Trigonal Sb3Te4 from first principles

This crystal was modelled from Sb3Se4 (R-3m; itself a constructed crystal) by replacing Se by Te.

We optimised the atoms and lattice with plane-wave r2SCAN+D3(BJ) in VASP, keeping the symmetry. We then ran the hybrid HSE06+D3(BJ) (VASP) and the hybrid HSE12 (VASP) on the result.

Computing times, on virtual CPUs of a shared Intel Xeon server
Method | k-points | One run
r2SCAN+D3(BJ) (VASP) | 10×10×10 | 5.1 min on 4 CPUs
mBEEF (VASP) | 10×10×10 | 2.8 min on 4 CPUs
r2SCAN+D4 (VASP) | 10×10×10 | 6.3 min on 2 CPUs
HSE12 (VASP) | 8×8×8 | 21 min on 16 CPUs
HSE06+D3(BJ) (VASP) | 8×8×8 | 23 min on 16 CPUs
One run is the wall time to compute the 7-atom cell from scratch, at fixed geometry with those k-points, plus any analysis of its bands, orbitals and charges, which differs between methods. HSE12 (VASP) takes its exact exchange from every second k-point along each axis. HSE06+D3(BJ) (VASP) takes its exact exchange from every second k-point along each axis.

HSE06+D3(BJ) tends to make a metal's bands too wide and its moments too large, so a GGA is often nearer to measurement. HSE12 tends to make a metal's bands too wide and its moments too large, so a GGA is often nearer to measurement. HSE12 is a refit of the screened hybrid HSE06, with more exact exchange. The density of states is a broadened average over interpolated bands, and can be 20% or more from the value at the Fermi level itself.

Formation energy (eV/atom): r2SCAN+D3(BJ) gives −0.059
Volume per atom (Å³): r2SCAN+D3(BJ) gives 31.91
Density of states at E_F (states/eV per atom): r2SCAN+D3(BJ) gives 0.49, HSE06+D3(BJ) gives 0.40, HSE12 gives 0.38

It has no band gap in r2SCAN+D3(BJ), and the states at the Fermi level are mainly Sb p and Te p. It has none in HSE12 or HSE06+D3(BJ) either.

The crystal is trigonal (R-3m). Its primitive cell in POSCAR format:
Sb3Te4
1.0
2.2195 3.8443 0
-4.439 0 0
2.2195 -1.2814 13.0889
Te Sb
4 3
Direct
0.8664 0.7328 0.5992
0.1336 0.2672 0.4008
0.7111 0.4222 0.1332
0.2889 0.5778 0.8668
0 0 0
0.5733 0.1466 0.7199
0.4267 0.8534 0.2801